Relaxed surfaces of Rb2Lu2Ti3O10 (P21/c)

Miller indices refer to the conventional cell with roughly a = 15.7 Å, b = 5.3 Å, c = 5.4 Å, beta = 100.5°. A slab's termination, or an adsorbate's site, needn't be the most stable one. Unless it was free, the lattice is the bulk crystal's, which may come from another functional.

A (100) slab (4 Lu, 20 O, 4 Rb and 6 Ti atoms), relaxed in r2SCAN:
34
Lattice="5.2867 0 0 0 5.4227 0 0 0 28.8073" pbc="T T F"
Rb 2.752 2.631 7.95
Rb 5.178 5.342 7.95
O 0.181 2.642 8.566
O 2.462 5.353 8.566
Ti 5.245 2.605 10.291
Ti 2.685 5.316 10.291
O 4.289 0.879 10.407
O 3.641 3.591 10.407
O 1.539 1.399 10.973
O 1.104 4.11 10.973
Lu 0.1 0.177 12.3
Lu 2.544 2.888 12.3
O 4.651 2.32 12.625
O 3.279 5.031 12.625
O 1.568 1.434 13.838
O 1.075 4.146 13.838
Ti 0 2.551 14.404
Ti 2.643 5.262 14.404
O 4.211 0.956 14.969
O 3.719 3.668 14.969
O 2.007 0.071 16.182
O 0.636 2.782 16.182
Lu 2.743 2.214 16.507
Lu 5.187 4.925 16.507
O 4.183 0.992 17.834
O 3.747 3.703 17.834
O 1.645 1.511 18.4
O 0.998 4.223 18.4
Ti 0.041 2.497 18.516
Ti 2.602 5.209 18.516
O 5.105 2.46 20.241
O 2.825 5.172 20.241
Rb 2.535 2.471 20.857
Rb 0.108 5.182 20.857

A (11-2) slab (20 Lu, 100 O, 20 Rb and 30 Ti atoms), relaxed in r2SCAN with the first 66 atoms held:
170
Lattice="11.8828 0 0 5.8682 15.4482 0 0 0 28.7537" pbc="T T F"
O 9.194 1.706 12.023
O 5.223 3.359 12.062
Lu 7.061 2.029 12.481
O 2.031 1.701 12.649
Ti 13.253 4.037 12.691
Rb 7.379 6.376 12.658
O 7.435 9.529 12.651
Ti 7.218 11.255 12.742
Ti 7.228 15.37 12.717
O 13.036 5.764 12.782
Rb 13.091 8.916 12.775
O 6.557 13.592 12.784
Lu 13.41 13.264 12.952
O 15.247 11.933 13.371
O 11.277 13.586 13.411
O 15.293 14.798 13.415
O 9.516 3.91 13.487
Lu 10.824 2.018 13.599
O 8.925 11.931 13.566
O 8.912 14.796 13.641
O 3.016 3.907 13.774
O 5.08 5.754 13.816
Ti 4.891 4.026 13.932
Rb 5.017 8.906 13.869
Ti 10.875 11.244 13.914
Ti 10.817 15.359 13.923
Rb 10.749 6.364 13.977
O 10.687 9.516 14.03
O 12.751 11.363 14.072
O 6.854 0.474 14.205
Lu 16.826 13.252 14.247
O 6.842 3.339 14.279
O 0.473 0.472 14.431
O 4.49 1.684 14.435
O 6.251 11.36 14.359
O 12.402 3.337 14.475
Lu 2.357 2.006 14.894
O 9.209 1.678 15.062
Ti 8.549 4.015 15.104
Rb 2.675 6.354 15.071
O 14.614 9.506 15.063
Ti 14.407 15.348 15.129
O 8.332 5.741 15.195
Rb 8.387 8.893 15.187
Ti 14.396 11.233 15.155
O 13.736 13.569 15.197
Lu 8.706 13.241 15.364
O 10.543 11.91 15.783
O 6.573 13.563 15.823
O 10.589 14.776 15.827
O 4.811 3.887 15.9
Lu 6.12 1.996 16.011
O 16.103 11.909 15.979
O 16.091 14.774 16.053
O 10.194 3.885 16.186
O 12.258 5.732 16.228
Ti 12.07 4.003 16.345
Rb 12.196 8.883 16.281
Ti 6.171 11.222 16.326
Ti 6.113 15.337 16.335
Rb 6.045 6.342 16.39
O 5.983 9.494 16.443
O 8.047 11.341 16.485
O 2.15 0.452 16.618
O 2.138 3.317 16.692
Lu 12.121 13.229 16.66
Rb 10.381 9.586 7.47
O 9.227 13.648 7.951
O 7.902 10.577 8.171
Lu 11.251 13.365 8.308
O 7.128 3.68 8.542
O 12.81 11.925 8.604
O 12.848 3.641 8.732
Rb 8.459 5.866 8.694
Rb 14.431 9.304 8.683
O 12.759 14.854 8.686
Ti 8.41 12.037 8.944
O 7.049 13.433 8.902
O 1.385 0.888 8.96
O 2.627 5.973 9.015
O 10.278 11.525 9.146
Ti 8.332 14.997 9.149
Ti 2.579 4.25 9.212
O 4.292 3.412 9.431
Lu 8.397 2.238 9.451
O 4.192 0.371 9.565
O 9.919 0.659 9.646
O 15.682 11.559 9.577
Lu 14.239 13.242 9.603
O 10.062 3.519 9.717
Rb 6.047 9.348 9.837
Rb 12.008 6.215 9.935
Lu 11.796 2.179 9.958
Ti 6.051 4.017 9.988
O 12.029 9.479 10.007
O 6.084 5.755 10.111
O 6.517 1.753 10.332
Ti 11.883 11.213 10.277
Ti 11.868 15.412 10.26
O 11.251 13.565 10.426
Lu 6.08 13.265 10.729
O 8.076 11.93 10.88
O 15.891 13.631 11.041
O 8.09 14.719 11.03
O 2.301 3.839 11.05
Lu 3.777 2.04 11.182
O 7.825 3.772 11.16
O 13.569 11.897 11.186
O 13.589 14.85 11.231
O 9.749 5.863 11.347
Rb 9.642 8.98 11.342
Ti 9.702 0.002 11.395
Rb 3.769 6.474 11.444
O 15.417 9.463 11.415
Ti 15.564 11.208 11.398
Ti 9.658 4.124 11.526
O 5.59 11.362 11.657
O 11.594 0.48 11.759
O 11.563 3.359 11.872
O 10.932 11.321 11.91
Lu 9.661 13.266 11.912
O 5.142 0.476 12.078
O 13.586 11.359 16.831
O 7.657 0.575 16.869
O 11.661 1.66 16.898
O 7.658 3.371 16.895
Lu 9.534 1.968 17.218
O 4.625 1.805 17.503
Ti 3.751 3.899 17.533
O 9.836 9.375 17.577
O 8.973 13.561 17.604
Ti 9.678 15.206 17.604
Rb 3.675 8.782 17.736
Ti 9.723 11.108 17.655
O 3.702 5.63 17.819
Lu 15.703 13.087 17.837
Rb 10.043 6.5 17.876
O 5.738 11.855 18.186
O 11.457 14.82 18.226
O 11.5 11.754 18.303
O 6.206 14.87 18.283
Lu 1.543 1.84 18.434
O 12.012 3.831 18.371
O 13.675 13.521 18.397
Ti 13.223 15.314 18.641
O 9.45 0.275 18.701
Ti 7.539 4.034 18.671
O 7.622 5.753 18.739
Ti 13.237 11.127 18.668
O 13.105 9.444 18.879
O 9.232 3.245 19.131
Lu 7.39 12.902 19.099
O 3.114 0.424 19.223
O 3.103 3.203 19.206
O 8.838 11.431 19.191
O 15.133 11.421 19.215
O 5.867 3.699 19.267
Lu 4.836 1.805 19.569
Rb 13.398 5.872 19.63
Ti 16.855 15.38 19.574
Ti 10.992 3.377 19.832
O 6.835 1 19.9
O 5.264 9.343 19.927
Ti 5.076 11.062 19.873
O 11.806 1.628 20.084
Rb 5.301 6.352 20.109
O 16.575 13.76 20.093
Rb 8.067 9.236 20.252
O 6.487 11.76 20.709
O 11.252 4.629 20.922

A (11-2) slab (20 Lu, 100 O, 20 Rb and 30 Ti atoms), relaxed in r2SCAN with the first 59 atoms held:
170
Lattice="11.8828 0 0 5.8682 15.4482 0 0 0 28.0954" pbc="T T F"
O 4.38 0.519 11.917
O 4.367 3.384 11.991
Lu 14.351 13.296 11.959
O 9.881 0.517 12.142
O 2.015 1.729 12.147
O 15.659 11.405 12.07
O 9.927 3.382 12.186
Lu 11.765 2.051 12.605
O 6.735 1.723 12.773
Ti 6.074 4.059 12.815
Rb 12.083 6.399 12.782
O 12.139 9.551 12.775
Ti 11.932 15.392 12.841
O 5.857 5.786 12.906
Rb 5.913 8.938 12.899
Ti 11.922 11.277 12.866
O 11.261 13.614 12.908
Lu 6.231 13.286 13.076
O 8.069 11.955 13.495
O 15.981 13.608 13.535
O 8.115 14.82 13.539
O 2.337 3.932 13.611
Lu 3.645 2.041 13.723
O 13.629 11.953 13.69
O 13.616 14.818 13.765
O 7.72 3.929 13.898
O 9.784 5.776 13.94
Rb 9.721 8.928 13.993
Ti 15.579 11.267 14.037
Ti 15.522 15.381 14.047
Ti 9.596 4.048 14.056
Rb 3.571 6.387 14.101
O 15.391 9.538 14.154
O 5.572 11.385 14.196
O 11.558 0.496 14.329
O 11.546 3.361 14.403
Lu 9.647 13.274 14.371
O 10.955 11.383 14.483
O 5.177 0.494 14.555
O 9.194 1.706 14.559
O 5.223 3.359 14.599
Lu 7.061 2.029 15.018
O 2.031 1.701 15.186
Ti 13.253 4.037 15.228
Rb 7.379 6.376 15.195
O 7.435 9.529 15.187
O 13.036 5.764 15.319
Rb 13.091 8.916 15.311
Ti 7.218 11.255 15.279
O 6.557 13.592 15.321
Ti 7.228 15.37 15.253
Lu 13.41 13.264 15.488
O 15.247 11.933 15.907
O 11.277 13.586 15.947
O 9.516 3.91 16.024
O 15.293 14.798 15.951
Lu 10.824 2.018 16.135
O 8.925 11.931 16.103
O 8.912 14.796 16.177
Rb 9.846 5.596 7.587
Rb 15.461 9.773 7.627
O 9.405 10.058 7.799
Ti 9.76 11.725 7.762
O 8.329 12.688 7.998
O 12.892 10.273 8.331
O 13.421 13.59 8.421
Lu 15.623 13.571 8.607
O 5.539 3.513 8.742
O 11.716 3.862 8.679
O 5.412 12.121 8.713
O 17.422 14.915 8.767
O 7.279 5.756 8.888
Rb 7.221 8.892 8.928
O 11.015 12.171 8.976
Rb 4.289 5.819 9.187
Ti 13.045 11.793 9.154
O 11.113 15.178 9.227
Ti 7.162 4.054 9.342
O 14.9 11.635 9.409
Ti 12.89 15.343 9.383
O 9.067 0.155 9.487
Lu 1.185 2.444 9.482
O 9.024 3.498 9.548
Lu 6.965 13.456 9.469
O 2.542 0.651 9.778
O 6.905 1.664 9.776
O 2.952 3.474 9.862
Lu 4.637 2 10.074
Rb 10.862 9.126 10.064
O 4.899 9.632 10.122
Ti 10.763 4.129 10.239
O 10.582 5.861 10.307
Ti 10.74 0.045 10.379
O 11.281 1.801 10.439
Ti 4.762 11.359 10.412
Lu 10.815 13.472 10.724
O 16.07 13.587 10.668
O 8.698 13.474 10.968
O 12.734 11.971 11.051
O 7.023 3.973 11.198
O 6.534 11.966 11.172
O 12.82 14.743 11.16
Lu 8.437 2.087 11.31
O 12.538 3.83 11.282
Rb 14.415 8.954 11.39
O 8.229 9.707 11.45
O 6.434 14.883 11.39
Ti 2.408 0.039 11.498
O 2.709 5.884 11.49
Rb 8.264 6.444 11.543
Ti 2.543 4.168 11.629
Ti 8.407 11.423 11.726
O 10.264 11.456 11.753
O 3.014 3.917 16.338
Rb 4.767 8.745 16.416
Ti 10.788 11.093 16.436
Ti 10.738 15.358 16.367
Ti 4.908 4.021 16.493
O 5.063 5.747 16.484
O 6.909 0.465 16.624
O 10.665 9.349 16.563
Rb 10.825 6.25 16.738
O 6.825 3.348 16.811
O 12.615 11.465 16.764
O 4.515 1.71 16.927
Lu 16.748 13.207 16.881
O 0.509 0.605 16.971
O 12.395 3.376 17.041
O 6.329 11.341 16.963
Lu 2.418 2.006 17.333
O 9.158 1.715 17.437
Ti 14.3 15.312 17.624
Ti 8.499 3.97 17.68
O 13.795 13.531 17.678
O 14.335 9.483 17.804
Ti 14.316 11.22 17.94
O 8.346 5.705 17.976
Rb 8.368 8.852 17.963
Rb 2.621 6.149 18.148
O 10.369 11.595 18.228
Lu 8.437 12.655 18.291
O 11.041 15.074 18.324
Lu 6.234 1.873 18.506
O 4.839 3.789 18.51
O 16.095 11.773 18.524
O 6.522 13.713 18.463
O 16.185 15.094 18.528
Lu 11.913 12.966 18.643
Ti 0.233 0.017 18.707
O 10.226 3.687 18.763
O 5.746 9.119 18.841
Ti 5.863 10.837 18.755
O 2.327 0.368 18.937
Ti 12.121 3.664 18.905
O 2.151 3.242 19.196
O 7.775 0.424 19.27
O 7.798 3.183 19.345
Rb 12.005 9.236 19.309
O 12.164 5.343 19.363
O 7.501 11.206 19.435
O 13.25 11.531 19.4
Lu 9.506 1.758 19.491
Rb 5.939 6.134 19.463
O 11.721 1.699 19.631
Ti 9.776 15.371 19.629
Ti 3.842 3.346 19.987
O 9.723 13.632 19.985
O 4.671 1.58 20.231
Rb 9.613 5.551 20.512
O 4.059 4.653 21.026

A (21-2) slab (20 Lu, 100 O, 20 Rb and 30 Ti atoms), relaxed in r2SCAN with the first 63 atoms held:
170
Lattice="11.8828 0 0 1.1641 15.6134 0 0 0 28.0309" pbc="T T F"
O 9.881 1.334 11.8
Ti 6.074 4.939 11.918
Lu 11.765 2.922 12.021
Ti 3.696 12.248 12.012
Lu 9.647 14.283 12.031
O 6.735 2.624 12.237
O 5.572 12.39 12.15
Rb 9.721 9.931 12.329
O 3.508 10.558 12.394
O 10.955 12.431 12.433
Ti 6.064 0.877 12.579
O 2.337 4.936 12.724
O 9.784 6.809 12.763
Rb 3.571 7.437 12.829
O 6.557 14.743 12.92
O 7.72 4.977 13.007
Lu 3.645 3.084 13.126
Ti 9.596 5.119 13.146
Lu 1.527 14.445 13.137
Ti 7.218 12.429 13.24
O 2.246 0.419 13.357
O 7.435 10.709 13.416
O 11.277 14.834 13.54
O 7.748 0.452 13.58
O 11.546 4.494 13.595
Rb 1.209 10.122 13.633
Ti 9.653 1.052 13.772
O 5.223 4.523 13.788
O 3.365 13.195 13.756
Rb 7.379 7.596 13.911
O 8.925 13.224 13.95
O 11.558 1.652 13.964
O 9.194 2.883 14.004
O 1.153 7.009 14.128
O 5.177 1.685 14.187
Ti 1.37 5.289 14.304
Lu 7.061 3.273 14.408
Ti 10.875 12.599 14.399
Lu 4.943 14.634 14.418
O 12.751 12.74 14.537
O 2.031 2.974 14.624
Rb 5.017 10.281 14.716
O 10.687 10.909 14.781
O 6.251 12.782 14.82
Ti 1.36 1.228 14.966
O 9.516 5.286 15.111
O 5.08 7.159 15.15
Rb 10.749 7.787 15.215
O 1.853 15.094 15.307
O 3.016 5.328 15.394
Lu 10.824 3.435 15.513
Ti 4.891 5.47 15.532
Lu 8.706 14.796 15.524
Ti 2.514 12.779 15.627
O 9.425 0.77 15.744
O 2.731 11.059 15.803
O 6.573 15.185 15.927
O 3.044 0.803 15.967
O 6.842 4.845 15.982
Rb 8.387 10.473 16.02
O 10.543 13.546 16.143
Ti 4.949 1.403 16.159
O 0.519 4.873 16.175
Rb 1.305 6.094 7.591
O 11.87 3.914 7.829
O 7.323 5.87 7.847
O 5.56 3.696 7.978
Rb 4.769 6.345 8.343
Ti 7.228 4.272 8.441
O 4.966 10.113 8.417
Rb 10.54 9.51 8.595
Ti 4.93 11.796 8.571
O 8.764 13.908 8.624
Lu 10.957 13.913 8.667
O 12.785 15.308 8.662
O 9.085 3.775 8.853
O 5.299 0.008 9.01
Lu 1.265 2.666 8.985
O 10.822 6.24 9.022
O 9.119 0.461 9.138
O 2.975 3.885 9.069
O 12.69 12.544 9.074
Ti 7.076 0.213 9.183
Ti 10.801 4.486 9.203
O 6.402 12.566 9.214
O 6.97 2.027 9.334
O 2.648 1.038 9.449
Lu 4.705 2.438 9.503
O 8.199 10.443 9.513
Ti 8.395 12.176 9.638
O 10.274 12.066 9.704
Rb 2.565 9.532 9.826
O 3.673 12.149 9.774
Lu 2.215 14.007 9.815
O 11.275 2.308 9.929
Ti 10.718 0.555 10.084
Rb 8.375 6.957 10.11
O 2.691 6.494 10.236
O 7.016 4.558 10.329
O 0.713 4.432 10.397
Ti 2.576 4.808 10.704
O 11.366 14.31 10.692
Lu 8.454 2.828 10.81
Ti 11.925 12.026 10.823
Lu 6.154 14.229 10.79
O 12.104 10.274 10.905
O 8.127 15.543 11.027
Rb 6.085 9.684 11.072
O 4.047 14.4 11.09
O 0.578 0.095 11.218
O 4.414 4.053 11.223
Ti 2.487 0.713 11.265
O 10.01 4.258 11.414
Rb 12.051 7.037 11.397
O 8.07 12.814 11.363
O 4.418 1.202 11.547
O 2.004 2.509 11.587
O 1.768 12.797 11.599
O 5.869 6.65 11.689
O 6.888 2.007 16.272
O 4.188 13.565 16.304
O 4.513 3.275 16.357
O 0.531 2.16 16.592
Lu 2.429 3.552 16.72
Ti 8.535 5.627 16.736
O 8.38 7.384 16.675
Rb 2.691 7.861 16.651
Ti 6.171 12.968 16.839
Lu 12.021 14.951 16.835
O 9.166 3.388 16.868
O 8.012 13.141 16.967
O 1.629 13.212 17.246
Rb 12.019 10.692 17.252
Ti 8.46 1.541 17.376
O 5.948 11.309 17.379
O 4.839 5.633 17.531
O 8.995 15.463 17.685
Lu 6.259 3.721 17.861
Ti 12.132 5.54 17.916
O 10.247 5.588 17.913
O 12.291 7.271 17.931
Lu 3.697 14.837 17.994
O 5.089 1.44 18.09
Rb 6.163 7.867 18.159
O 10.272 1.532 18.294
O 2.162 5.087 18.333
Ti 9.583 13.176 18.274
O 0.512 0.053 18.374
Ti 0.227 1.852 18.399
O 5.743 14.05 18.413
O 7.786 5.135 18.484
O 9.618 11.432 18.456
O 2.356 1.977 18.716
O 11.352 13.879 18.695
O 7.748 2.382 18.879
Lu 9.521 3.759 18.886
O 11.742 3.674 18.978
Ti 3.83 5.476 19.045
Rb 9.986 8.185 18.987
Rb 3.701 11.035 19.048
Ti 1.248 13.222 19.138
Lu 7.279 15.299 19.119
Ti 4.039 2.035 19.488
O 4.688 3.803 19.591
O 1.119 11.58 19.556
O 2.978 13.645 19.568
O 8.555 13.718 19.695
O 4.018 6.998 19.775
Rb 7.233 11.554 19.969
O 4.668 0.761 20.5

A (010) slab (8 Lu, 40 O, 8 Rb and 12 Ti atoms), relaxed in r2SCAN with the first 28 atoms held:
68
Lattice="5.4227 0 0 2.551 15.4475 0 0 0 26.0449" pbc="T T F"
O 2.943 1.778 11.066
O 5.346 9.606 11.511
Rb 5.353 6.454 11.578
Lu 2.887 13.343 11.603
Ti 2.711 0 11.701
Ti 2.66 4.115 11.663
Ti 5.314 11.333 11.739
Lu 5.086 2.104 11.798
Rb 2.62 8.994 11.824
O 2.627 5.842 11.89
O 5.031 13.67 12.336
O 3.599 11.453 12.709
O 1.116 0.566 12.775
O 1.153 3.431 12.808
O 3.864 3.431 13.237
O 3.827 0.566 13.27
O 6.31 11.453 13.336
O 2.319 13.67 13.709
Lu 2.375 2.104 14.247
O 5.339 5.842 14.155
Rb 5.332 8.994 14.221
Ti 0 0 14.344
Ti 2.603 11.333 14.306
Ti 5.371 4.115 14.382
Lu 5.599 13.343 14.442
Rb 2.642 6.454 14.467
O 2.635 9.606 14.534
O 5.654 1.778 14.979
O 6.248 12.041 7.952
O 3.807 3.393 8.104
Rb 2.63 5.972 8.169
O 3.548 0.063 8.327
O 3.012 13.749 8.329
Rb 5.229 9.452 8.477
O 5.346 5.667 8.665
O 2.546 10.013 8.789
Lu 5.096 13.516 8.935
Lu 2.539 1.978 9.032
Ti 2.287 11.71 8.974
O 0.347 1.687 9.109
Ti 5.216 3.991 9.105
Ti 7.758 15.34 9.077
O 1.647 3.85 10.014
O 4.056 12.061 10.16
O 4.122 15.018 10.277
O 6.761 12.084 10.588
O 6.977 14.97 10.745
O 4.398 3.958 10.76
O 1.687 3.958 15.285
O 4.266 14.97 15.3
O 4.05 12.084 15.457
O 6.833 15.018 15.768
O 6.767 12.061 15.885
O 4.358 3.85 16.031
O 3.058 1.687 16.936
Ti 2.504 3.991 16.94
Lu 5.25 1.978 17.013
Ti 5.046 15.34 16.968
Ti 4.998 11.71 17.071
Lu 2.385 13.516 17.11
O 5.258 10.013 17.256
O 2.634 5.667 17.38
Rb 2.518 9.452 17.568
O 0.837 0.063 17.718
O 5.724 13.749 17.716
O 1.096 3.393 17.941
Rb 5.341 5.972 17.876
O 3.537 12.041 18.092
